Relaxed structures from a DFT study of a Si vacancy near the interface of SiO2 on Si(001) (model 3)

They can include metastable forms and reference structures, such as a clean host or a free molecule. Learned potentials proposed many of the starting structures, and made any amorphous part.

A periodic cell (H6O69Si132), relaxed in r2SCAN:
207
Lattice="10.8886 0 0 0 10.8886 0 0.5359 0.1607 30.0152" pbc="T T T"
O 2.722 8.342 0.045
O 8.339 2.663 0.205
H 2.198 2.844 0.473
Si 1.447 7.384 0.505
Si 3.861 9.409 0.575
Si 4.462 4.18 0.721
Si 6.632 6.603 0.685
Si 7.425 1.41 0.787
Si 1.492 1.59 0.774
Si 9.375 3.795 0.827
Si 10.639 8.904 1.446
Si 2.705 5.563 1.796
Si 5.404 8.188 1.916
Si 2.805 0.098 1.992
Si 8.208 5.468 2.004
Si 5.751 2.705 2.064
Si 8.568 10.657 2.067
Si 10.849 2.637 2.175
Si 9.647 7.079 3.071
Si 1.283 9.641 3.212
Si 4.201 1.437 3.325
Si 1.419 4.155 3.26
Si 4.066 6.823 3.297
Si 6.864 9.554 3.27
Si 9.541 1.308 3.542
Si 6.919 4.151 3.467
Si 10.919 5.585 4.534
Si 2.677 8.233 4.58
Si 8.224 8.182 4.621
Si 5.519 0.031 4.666
Si 2.795 2.809 4.653
Si 5.464 5.514 4.706
Si 0.103 0.026 4.796
Si 8.235 2.766 4.811
Si 9.645 4.184 6.021
Si 1.39 6.856 5.995
Si 6.873 6.861 6.036
Si 4.099 9.56 5.979
Si 1.461 1.434 6.063
Si 6.848 1.381 6.09
Si 4.134 4.136 6.062
Si 9.566 9.534 6.053
Si 2.798 0.044 7.397
Si 5.493 2.764 7.42
Si 10.976 2.793 7.405
Si 2.762 5.508 7.393
Si 8.24 5.486 7.39
Si 5.484 8.224 7.374
Si 10.935 8.184 7.401
Si 8.231 10.915 7.428
Si 1.418 9.56 8.748
Si 4.141 1.404 8.769
Si 9.6 1.41 8.773
Si 1.443 4.125 8.781
Si 6.889 4.117 8.764
Si 9.597 6.824 8.772
Si 4.146 6.856 8.767
Si 6.842 9.572 8.774
Si 5.491 0.069 10.133
Si 2.808 2.762 10.145
Si 5.529 5.481 10.122
Si 10.961 5.46 10.133
Si 2.78 8.22 10.135
Si 8.217 8.182 10.099
Si 10.962 10.916 10.129
Si 8.233 2.76 10.155
Si 1.457 1.379 11.49
Si 6.83 1.421 11.52
Si 4.193 4.116 11.509
Si 9.618 4.111 11.52
Si 1.447 6.804 11.487
Si 6.896 6.831 11.502
Si 9.57 9.529 11.458
Si 4.133 9.609 11.497
Si 10.999 2.728 12.84
Si 10.907 8.118 12.804
Si 5.522 8.24 12.793
Si 8.167 10.867 12.792
Si 2.855 5.479 12.865
Si 8.262 5.472 12.895
Si 2.794 10.947 12.923
Si 5.512 2.795 12.961
Si 9.549 1.33 14.064
Si 1.382 9.455 14.114
Si 1.515 4.073 14.2
Si 4.231 6.91 14.192
Si 6.839 9.537 14.236
Si 6.921 4.173 14.328
Si 9.613 6.808 14.304
Si 4.154 1.423 14.36
Si 10.835 10.762 15.383
Si 8.327 2.691 15.53
Si 2.771 8.197 15.513
Si 11.053 5.401 15.568
Si 5.717 5.77 15.638
Si 8.215 8.203 15.629
Si 3 2.991 15.733
Si 5.533 10.911 15.664
O 1.019 0.88 16.111
Si 10.071 3.654 16.774
Si 7.215 1.158 16.92
Si 4.171 4.639 16.853
Si 1.744 6.574 16.867
Si 3.972 9.634 16.903
Si 9.355 9.763 16.903
Si 0.786 2.016 17.243
O 2.298 2.624 17.229
Si 6.878 7.125 17.247
O 2.966 5.621 17.41
O 8.302 10.919 17.431
H 3.067 10.566 17.632
O 4.955 4.008 18.136
H 9.683 4.043 18.142
O 6.682 1.984 18.229
O 1.024 7.217 18.18
O 9.938 9 18.239
Si 5.362 8.526 18.39
O 11.196 1.237 18.579
Si 6.251 3.403 18.877
O 7.508 4.439 18.874
O 9.516 6.434 18.944
Si 10.573 7.675 18.943
Si 7.946 5.998 19.125
O 6.012 9.785 19.253
O 4.768 7.498 19.543
Si 10.922 1.204 20.166
O 5.797 3.147 20.394
O 11.016 8.092 20.443
O 9.33 1.135 20.521
O 4.693 0.763 20.734
O 7.705 6.234 20.734
Si 5.674 10.371 20.732
O 0.673 2.55 20.761
O 0.697 10.726 20.755
O 3.256 2.887 21.145
Si 4.576 7.641 21.152
Si 4.739 2.294 21.263
Si 10.933 9.388 21.406
O 7.049 10.857 21.409
O 1.61 4.914 21.485
O 3.061 7.209 21.514
O 4.925 9.179 21.551
Si 8.61 0.216 21.658
Si 1.777 3.292 21.665
O 9.358 9.669 21.683
O 5.536 6.668 22.006
Si 7.016 6.059 22.195
Si 2.377 6.025 22.376
O 6.954 4.519 22.72
O 5.311 2.394 22.778
O 0.798 9.101 22.799
O 8.805 0.939 23.084
O 1.483 2.801 23.175
O 3.525 5.195 23.168
O 7.766 6.917 23.354
O 1.43 6.664 23.51
Si 6.233 3.398 23.654
H 1.892 3.252 23.921
Si 0.713 8.025 23.999
O 10.079 7.65 24.309
O 7.283 2.508 24.509
Si 8.188 1.161 24.552
O 5.285 4.149 24.736
Si 3.935 5.026 24.71
Si 8.628 7.125 24.706
O 7.299 10.736 24.949
O 1.395 8.625 25.319
O 2.68 4.234 25.39
O 4.194 6.461 25.396
O 8.727 5.682 25.474
O 9.422 1.362 25.584
O 8.007 8.259 25.701
O 5.513 8.784 25.673
H 2.988 10.529 25.801
Si 6.964 9.485 25.926
O 0.869 2.551 26.375
Si 4.649 7.626 26.418
Si 2.264 9.419 26.43
Si 2.135 3.493 26.732
Si 10.232 2.094 26.777
Si 9.112 5.095 26.936
O 9.422 3.501 27.041
O 3.343 8.341 27.036
O 3.385 2.638 27.288
O 5.548 4.237 27.447
O 6.966 10.094 27.437
O 10.402 5.936 27.454
O 5.568 6.892 27.57
O 1.294 9.999 27.582
O 5.631 1.517 27.749
O 1.778 4.62 27.823
O 7.836 5.425 27.896
O 10.349 0.996 27.987
Si 4.808 2.88 27.984
Si 6.254 5.531 28.091
Si 6.247 0.202 28.495
Si 0.647 5.523 28.543
Si 0.598 10.919 28.722
O 1.378 6.808 29.17
O 1.649 1.111 29.323
O 5.082 10.27 29.266
O 7.333 0.774 29.526
O 4.649 3.282 29.541
H 7.761 7.404 29.502
O 10.789 4.613 29.637
O 6.066 5.543 29.811
O 11.033 9.942 29.942

A periodic cell (H6O69Si132), relaxed in r2SCAN:
207
Lattice="10.8886 0 0 0 10.8886 0 0.5359 0.1607 30.0152" pbc="T T T"
O 8.349 2.679 0.19
Si 3.825 9.202 0.519
Si 4.438 4.122 0.64
Si 1.291 1.306 0.686
Si 7.281 1.535 0.746
Si 7.241 7.318 0.723
Si 1.958 7.383 0.671
Si 9.408 3.793 0.83
Si 9.014 8.888 0.952
Si 2.878 5.47 1.83
Si 2.885 0.046 1.859
Si 8.206 5.506 1.906
O 1.193 8.265 1.869
Si 5.702 2.748 2.035
Si 5.468 8.229 1.959
Si 0.043 2.64 2.148
Si 8.306 10.822 2.104
Si 9.573 7.055 3.024
Si 1.626 9.374 3.093
Si 4.21 1.407 3.274
Si 1.453 4.176 3.251
Si 4.254 6.725 3.31
Si 6.988 4.124 3.39
Si 6.759 9.611 3.386
Si 9.664 1.241 3.484
Si 10.961 5.64 4.503
Si 2.807 2.766 4.611
Si 2.898 8.136 4.637
Si 8.196 8.172 4.604
Si 0.172 10.661 4.599
Si 5.492 0.096 4.745
Si 8.326 2.725 4.729
Si 5.577 5.416 4.727
Si 1.481 1.289 5.931
Si 4.176 4.069 6.04
Si 9.701 4.169 5.962
Si 1.472 6.829 5.987
Si 4.181 9.539 6.046
Si 9.607 9.466 6.007
Si 6.915 1.41 6.078
Si 6.923 6.812 6.051
Si 0.134 2.712 7.307
Si 5.546 2.747 7.425
Si 8.305 5.442 7.379
Si 2.817 5.454 7.375
Si 10.989 8.148 7.379
Si 5.555 8.183 7.401
Si 2.814 10.894 7.388
Si 8.289 10.888 7.379
Si 4.183 1.366 8.746
Si 9.643 1.384 8.735
Si 1.488 4.047 8.724
Si 1.444 9.531 8.745
Si 6.933 4.104 8.764
Si 4.186 6.818 8.762
Si 9.66 6.782 8.755
Si 6.917 9.545 8.761
Si 2.855 2.726 10.125
Si 8.276 2.729 10.134
Si 11.016 5.4 10.098
Si 5.573 5.462 10.124
Si 8.28 8.149 10.086
Si 2.815 8.187 10.122
Si 5.537 10.92 10.111
Si 10.995 10.898 10.115
Si 9.613 9.506 11.45
Si 1.498 1.355 11.478
Si 6.866 1.393 11.502
Si 4.23 4.089 11.496
Si 9.659 4.082 11.502
Si 1.485 6.762 11.468
Si 6.94 6.816 11.495
Si 4.173 9.58 11.482
Si 11.04 2.707 12.83
Si 10.95 8.09 12.789
Si 5.559 8.22 12.79
Si 8.2 10.841 12.78
Si 5.549 2.771 12.949
Si 2.896 5.454 12.857
Si 8.303 5.45 12.882
Si 2.834 10.922 12.911
Si 9.582 1.31 14.047
Si 1.421 9.433 14.105
Si 1.549 4.058 14.195
Si 4.265 6.891 14.19
Si 6.869 9.522 14.234
Si 6.952 4.159 14.316
Si 9.646 6.795 14.294
Si 4.186 1.406 14.353
Si 10.865 10.745 15.369
Si 8.358 2.675 15.511
Si 2.804 8.178 15.516
Si 11.089 5.395 15.559
Si 5.75 5.756 15.641
Si 8.242 8.184 15.626
Si 3.029 2.975 15.732
Si 5.565 10.9 15.663
O 1.037 0.868 16.108
Si 10.092 3.653 16.754
Si 7.248 1.153 16.917
Si 4.201 4.625 16.855
Si 1.77 6.563 16.88
Si 4.002 9.623 16.902
Si 9.383 9.749 16.889
Si 0.799 2.012 17.231
O 2.316 2.609 17.223
Si 6.905 7.121 17.26
O 2.995 5.607 17.413
O 8.333 10.908 17.421
H 3.089 10.56 17.614
O 4.993 4 18.136
H 9.688 4.047 18.116
O 6.731 1.989 18.225
O 1.048 7.198 18.197
O 9.97 8.99 18.224
Si 5.39 8.536 18.407
O 11.179 1.252 18.567
Si 6.285 3.399 18.887
O 7.536 4.443 18.908
O 9.538 6.439 18.979
Si 10.598 7.678 18.955
Si 7.966 6.005 19.157
O 6.016 9.813 19.263
O 4.81 7.509 19.567
Si 10.912 1.244 20.157
O 5.818 3.131 20.397
O 11.027 8.133 20.449
O 9.326 1.182 20.538
O 4.675 0.781 20.75
O 0.665 2.598 20.727
Si 5.674 10.402 20.742
O 0.696 10.772 20.746
O 7.711 6.255 20.762
O 3.246 2.936 21.077
Si 4.596 7.666 21.174
Si 4.716 2.322 21.254
O 1.593 4.964 21.436
Si 10.937 9.437 21.405
O 7.047 10.902 21.414
O 3.07 7.249 21.51
Si 1.775 3.344 21.622
O 4.94 9.206 21.565
Si 8.607 0.265 21.678
O 9.363 9.72 21.693
O 5.551 6.704 22.05
Si 7.024 6.068 22.227
Si 2.347 6.069 22.346
O 6.931 4.519 22.709
O 5.225 2.453 22.788
O 0.813 9.164 22.795
O 8.781 0.987 23.11
O 1.498 2.849 23.134
O 3.473 5.219 23.145
O 7.79 6.869 23.414
O 1.378 6.706 23.465
Si 6.167 3.443 23.661
H 1.898 3.299 23.885
Si 0.703 8.079 23.983
O 10.06 7.765 24.306
O 7.191 2.529 24.517
Si 8.138 1.216 24.57
O 5.249 4.253 24.727
Si 3.887 5.112 24.693
Si 8.651 7.163 24.754
O 7.28 10.765 24.961
O 4.107 6.583 25.314
O 1.41 8.646 25.306
O 2.64 4.337 25.403
O 9.355 1.507 25.605
O 8.871 5.782 25.597
O 7.964 8.29 25.707
O 5.461 8.838 25.778
Si 6.935 9.52 25.95
H 2.83 10.603 26.051
O 0.778 2.744 26.438
Si 4.579 7.64 26.446
Si 2.151 9.395 26.532
Si 10.166 2.21 26.817
Si 2.058 3.679 26.77
Si 9.091 5.21 27.103
O 3.265 8.334 27.112
O 9.388 3.605 27.184
O 3.215 2.71 27.328
O 7.007 10.156 27.444
O 5.495 4.084 27.462
O 5.43 6.783 27.537
O 1.075 9.823 27.671
O 5.364 1.38 27.773
O 1.781 4.903 27.807
O 10.312 6.079 27.779
O 7.712 5.457 27.904
O 10.301 1.027 27.955
Si 4.656 2.81 28.034
Si 6.12 5.434 28.128
Si 6.148 11.037 28.495
Si 0.692 5.686 28.735
Si 11.005 10.626 28.708
O 5.091 10.022 29.196
H 7.476 7.439 29.29
O 10.039 9.509 29.428
O 7.173 0.853 29.521
O 1.403 6.938 29.54
H 2.3 2.36 29.635
O 4.437 3.125 29.61
O 10.974 4.578 29.739
O 5.818 5.358 29.725
O 0.941 0.298 29.968

A periodic cell (H6O69Si132), relaxed in r2SCAN:
207
Lattice="10.8886 0 0 0 10.8886 0 0.5359 0.1607 30.0152" pbc="T T T"
O 2.842 8.234 0.12
O 8.354 2.676 0.236
Si 4.399 4.15 0.644
Si 3.968 9.362 0.599
Si 1.303 1.296 0.714
Si 7.293 7.294 0.722
Si 7.272 1.545 0.75
Si 1.698 7.299 0.837
Si 9.425 3.772 0.857
Si 9.027 8.909 0.906
Si 2.85 0.033 1.942
Si 2.822 5.444 1.914
Si 8.243 5.495 1.923
Si 5.674 2.755 2.043
Si 5.538 8.22 1.964
Si 8.309 10.818 2.109
Si 0.054 2.621 2.175
Si 9.649 7.013 3.029
Si 1.512 9.277 3.006
Si 4.21 1.393 3.304
Si 1.46 4.118 3.323
Si 4.262 6.735 3.302
Si 6.994 4.112 3.385
Si 6.809 9.582 3.412
Si 9.676 1.219 3.498
Si 0.091 5.6 4.544
Si 2.874 8.149 4.589
Si 8.259 8.149 4.612
Si 0.203 10.639 4.597
Si 5.513 0.071 4.75
Si 2.831 2.735 4.666
Si 8.33 2.706 4.734
Si 5.587 5.414 4.719
Si 1.486 1.266 5.957
Si 9.701 4.143 5.982
Si 1.499 6.822 5.987
Si 6.945 6.801 6.043
Si 4.176 9.518 6.028
Si 9.642 9.46 6.017
Si 6.926 1.391 6.086
Si 4.198 4.069 6.056
Si 0.143 2.696 7.324
Si 5.563 2.736 7.433
Si 8.31 5.428 7.387
Si 2.835 5.451 7.385
Si 11.013 8.134 7.386
Si 5.564 8.172 7.387
Si 2.83 10.872 7.396
Si 8.307 10.876 7.385
Si 4.195 1.355 8.748
Si 9.655 1.369 8.748
Si 1.5 4.04 8.729
Si 6.946 4.089 8.776
Si 4.205 6.81 8.767
Si 9.673 6.771 8.755
Si 1.462 9.514 8.756
Si 6.925 9.532 8.756
Si 2.866 2.715 10.126
Si 8.29 2.717 10.144
Si 11.028 5.391 10.102
Si 5.586 5.451 10.13
Si 8.29 8.138 10.083
Si 2.833 8.174 10.131
Si 5.55 10.91 10.11
Si 11.01 10.882 10.122
Si 1.51 1.345 11.48
Si 6.877 1.382 11.506
Si 4.24 4.079 11.498
Si 9.672 4.073 11.507
Si 1.497 6.752 11.472
Si 6.953 6.807 11.497
Si 9.622 9.493 11.451
Si 4.188 9.572 11.485
Si 11.052 2.697 12.832
Si 10.959 8.079 12.791
Si 5.572 8.211 12.79
Si 8.211 10.829 12.781
Si 5.56 2.762 12.95
Si 2.906 5.443 12.86
Si 8.315 5.442 12.884
Si 2.847 10.913 12.912
Si 9.592 1.302 14.046
Si 1.429 9.425 14.104
Si 1.558 4.048 14.197
Si 4.274 6.883 14.188
Si 6.88 9.513 14.235
Si 6.962 4.151 14.316
Si 9.656 6.786 14.297
Si 4.197 1.399 14.353
Si 10.875 10.737 15.368
Si 8.368 2.666 15.51
Si 2.812 8.17 15.513
Si 11.098 5.387 15.56
Si 5.76 5.75 15.639
Si 8.25 8.176 15.627
Si 3.04 2.967 15.731
Si 5.576 10.894 15.661
O 1.048 0.861 16.104
Si 10.101 3.644 16.754
Si 7.258 1.146 16.916
Si 4.21 4.619 16.852
Si 1.779 6.555 16.88
Si 4.007 9.62 16.893
Si 9.392 9.742 16.887
Si 0.811 2.005 17.227
O 2.328 2.601 17.222
Si 6.908 7.116 17.259
O 3.005 5.599 17.412
O 8.343 10.9 17.419
H 3.094 10.558 17.606
O 5.002 3.993 18.131
H 9.696 4.035 18.117
O 6.741 1.983 18.224
O 1.054 7.188 18.197
O 9.979 8.982 18.22
Si 5.388 8.532 18.399
O 11.193 1.245 18.563
Si 6.293 3.392 18.885
O 7.542 4.437 18.911
O 9.541 6.431 18.973
Si 10.602 7.668 18.952
Si 7.969 6.001 19.154
O 6.015 9.806 19.257
O 4.792 7.51 19.554
Si 10.912 1.239 20.149
O 5.818 3.123 20.393
O 11.025 8.125 20.447
O 9.321 1.176 20.512
O 4.667 0.776 20.74
O 0.658 2.592 20.729
Si 5.667 10.398 20.733
O 0.69 10.766 20.742
O 7.709 6.264 20.756
O 3.242 2.933 21.068
Si 4.712 2.317 21.246
Si 4.58 7.665 21.161
O 1.591 4.958 21.431
Si 10.925 9.432 21.396
O 7.038 10.906 21.405
O 3.055 7.25 21.504
Si 1.772 3.339 21.618
O 4.932 9.202 21.555
Si 8.6 0.265 21.656
O 9.349 9.717 21.673
O 5.533 6.695 22.028
Si 7.009 6.072 22.214
Si 2.337 6.068 22.343
O 6.925 4.521 22.69
O 5.22 2.451 22.78
O 0.788 9.161 22.792
O 8.786 0.998 23.081
O 1.502 2.846 23.132
O 3.463 5.226 23.149
O 7.753 6.879 23.411
O 1.358 6.702 23.454
Si 6.164 3.447 23.645
H 1.909 3.297 23.879
Si 0.675 8.068 23.973
O 10.034 7.741 24.29
Si 8.141 1.225 24.541
O 7.197 2.54 24.497
O 5.249 4.256 24.714
Si 3.89 5.122 24.694
Si 8.617 7.169 24.75
O 7.277 10.777 24.921
O 4.12 6.592 25.311
O 1.368 8.639 25.299
O 2.648 4.348 25.415
O 9.355 1.504 25.58
O 8.814 5.79 25.602
O 7.952 8.312 25.699
O 5.451 8.867 25.744
Si 6.924 9.546 25.922
H 2.784 10.627 25.973
O 0.739 2.796 26.422
Si 4.567 7.678 26.427
Si 2.127 9.422 26.491
Si 10.139 2.23 26.797
Si 2.028 3.711 26.771
Si 9.019 5.199 27.102
O 3.252 8.38 27.064
O 9.318 3.596 27.162
O 3.155 2.722 27.364
O 6.988 10.203 27.408
O 5.381 4.167 27.451
O 5.42 6.855 27.543
O 1.062 9.863 27.634
O 5.379 1.458 27.74
O 1.739 4.949 27.792
O 10.23 6.055 27.807
O 10.291 1.06 27.942
O 7.643 5.44 27.906
Si 4.614 2.853 28.028
Si 6.054 5.485 28.132
Si 6.182 0.238 28.462
Si 0.611 5.643 28.745
Si 11.011 10.665 28.68
H 7.524 7.405 29.291
O 5.151 10.166 29.255
O 7.246 0.932 29.45
O 10.036 9.545 29.394
O 4.437 3.139 29.615
O 1.235 6.877 29.633
H 2.346 2.369 29.7
O 10.954 4.461 29.691
O 5.756 5.402 29.733
O 0.954 0.324 29.939

A periodic cell (H6O69Si132, charge +1, net moment 1 μB), relaxed in r2SCAN:
207
Lattice="10.8886 0 0 0 10.8886 0 0.5359 0.1607 30.0152" pbc="T T T"
O 2.714 8.35 0.058
O 8.341 2.666 0.199
H 2.157 2.865 0.401
Si 1.459 7.367 0.508
Si 3.858 9.422 0.564
Si 1.484 1.604 0.748
Si 4.474 4.181 0.71
Si 6.621 6.608 0.662
Si 7.42 1.415 0.768
Si 9.377 3.797 0.815
Si 10.632 8.912 1.45
Si 2.719 5.555 1.789
Si 5.402 8.194 1.908
Si 2.81 0.128 1.979
Si 8.194 5.472 1.988
Si 5.759 2.712 2.059
Si 8.554 10.675 2.068
Si 10.852 2.642 2.174
Si 9.62 7.076 3.054
Si 1.294 9.672 3.195
Si 4.209 1.448 3.317
Si 1.424 4.158 3.25
Si 4.069 6.828 3.287
Si 6.858 9.562 3.257
Si 9.538 1.317 3.532
Si 6.923 4.155 3.461
Si 10.917 5.598 4.521
Si 2.675 8.249 4.568
Si 8.217 8.201 4.621
Si 5.519 0.04 4.666
Si 2.799 2.816 4.654
Si 5.466 5.523 4.705
Si 0.099 0.037 4.796
Si 8.236 2.775 4.816
Si 9.649 4.191 6.013
Si 1.391 6.867 5.98
Si 6.878 6.864 6.029
Si 9.57 9.54 6.047
Si 4.103 9.567 5.971
Si 1.467 1.438 6.056
Si 6.852 1.384 6.085
Si 4.139 4.142 6.058
Si 2.8 0.047 7.401
Si 5.496 2.771 7.424
Si 10.978 2.801 7.407
Si 2.762 5.518 7.388
Si 8.244 5.493 7.393
Si 5.485 8.233 7.375
Si 10.939 8.189 7.402
Si 8.233 10.921 7.433
Si 1.423 9.562 8.746
Si 4.147 1.405 8.766
Si 9.606 1.414 8.771
Si 1.451 4.129 8.775
Si 6.896 4.119 8.762
Si 9.603 6.827 8.77
Si 4.151 6.859 8.761
Si 6.847 9.573 8.773
Si 5.494 0.071 10.138
Si 2.813 2.767 10.148
Si 5.532 5.485 10.125
Si 10.967 5.462 10.137
Si 2.784 8.221 10.14
Si 8.222 8.184 10.105
Si 10.967 10.92 10.134
Si 8.237 2.763 10.162
Si 1.464 1.381 11.49
Si 6.834 1.422 11.522
Si 4.2 4.117 11.509
Si 9.625 4.113 11.521
Si 1.453 6.804 11.489
Si 6.902 6.832 11.504
Si 9.575 9.531 11.46
Si 4.138 9.609 11.499
Si 11.005 2.728 12.848
Si 10.913 8.119 12.811
Si 5.527 8.24 12.802
Si 8.17 10.867 12.798
Si 2.861 5.478 12.873
Si 8.267 5.473 12.902
Si 2.799 10.949 12.93
Si 5.518 2.796 12.969
Si 9.553 1.33 14.067
Si 1.39 9.455 14.118
Si 1.521 4.071 14.205
Si 4.236 6.909 14.197
Si 6.845 9.537 14.242
Si 6.927 4.173 14.334
Si 9.618 6.809 14.31
Si 4.16 1.422 14.364
Si 10.84 10.762 15.389
Si 8.335 2.691 15.538
Si 2.778 8.197 15.52
Si 11.059 5.4 15.575
Si 5.723 5.77 15.646
Si 8.22 8.203 15.638
Si 3.006 2.99 15.742
Si 5.538 10.911 15.67
O 1.021 0.892 16.101
Si 10.076 3.655 16.784
Si 7.22 1.158 16.928
Si 4.177 4.639 16.863
Si 1.748 6.575 16.876
Si 3.977 9.635 16.909
Si 9.362 9.762 16.913
O 2.302 2.621 17.233
Si 0.79 2.013 17.25
Si 6.883 7.123 17.254
O 2.971 5.622 17.411
O 8.308 10.919 17.432
H 3.067 10.569 17.628
O 4.963 4.008 18.14
H 9.684 4.047 18.149
O 6.685 1.984 18.231
O 1.027 7.218 18.183
O 9.944 8.997 18.244
Si 5.365 8.525 18.4
O 11.195 1.222 18.574
Si 6.256 3.401 18.887
O 7.513 4.436 18.874
O 9.52 6.432 18.942
Si 10.576 7.673 18.952
Si 7.952 5.994 19.134
O 6.014 9.785 19.255
O 4.766 7.496 19.544
Si 10.924 1.198 20.166
O 5.802 3.144 20.4
O 11.019 8.089 20.45
O 9.332 1.131 20.519
O 4.695 0.76 20.735
O 0.677 2.549 20.744
O 7.707 6.232 20.737
Si 5.676 10.369 20.738
O 0.701 10.722 20.756
O 3.258 2.886 21.14
Si 4.574 7.638 21.156
Si 4.739 2.29 21.267
Si 10.936 9.387 21.413
O 7.052 10.855 21.412
O 1.611 4.91 21.477
O 3.059 7.207 21.516
O 4.928 9.174 21.552
Si 8.613 0.214 21.66
Si 1.777 3.289 21.656
O 9.36 9.668 21.686
O 5.534 6.66 22.005
Si 7.014 6.053 22.198
Si 2.373 6.02 22.372
O 6.955 4.514 22.721
O 5.308 2.391 22.783
O 0.798 9.098 22.805
O 8.808 0.94 23.086
O 1.478 2.793 23.164
O 3.519 5.19 23.169
O 7.761 6.913 23.356
O 1.421 6.654 23.506
Si 6.232 3.395 23.656
H 1.896 3.236 23.909
Si 0.709 8.015 23.998
O 10.076 7.646 24.316
O 7.28 2.504 24.515
Si 8.185 1.158 24.551
O 5.287 4.151 24.739
Si 3.932 5.02 24.708
Si 8.625 7.119 24.706
O 7.298 10.73 24.945
O 1.396 8.607 25.321
O 2.683 4.216 25.391
O 4.18 6.454 25.403
O 8.722 5.674 25.476
O 9.414 1.356 25.592
O 7.999 8.249 25.704
O 5.505 8.782 25.666
H 2.96 10.536 25.821
Si 6.959 9.479 25.916
O 0.863 2.541 26.394
Si 4.64 7.626 26.411
Si 2.251 9.408 26.433
Si 2.128 3.489 26.732
Si 10.223 2.085 26.783
Si 9.105 5.088 26.936
O 3.341 8.343 27.044
O 9.421 3.496 27.055
O 3.366 2.631 27.313
O 5.523 4.242 27.449
O 6.958 10.088 27.431
O 10.386 5.939 27.466
O 5.565 6.898 27.569
O 1.268 9.962 27.593
O 5.631 1.521 27.74
O 1.774 4.631 27.813
O 7.826 5.413 27.898
O 10.334 0.98 27.996
Si 4.8 2.877 27.983
Si 6.244 5.533 28.075
Si 6.243 0.203 28.478
Si 0.644 5.527 28.536
Si 0.574 10.891 28.719
O 1.37 6.812 29.179
O 1.63 1.069 29.334
O 5.074 10.279 29.259
O 7.325 0.772 29.521
H 7.757 7.412 29.484
O 4.662 3.266 29.55
O 10.803 4.615 29.644
O 6.06 5.549 29.807
O 11.011 9.907 29.947
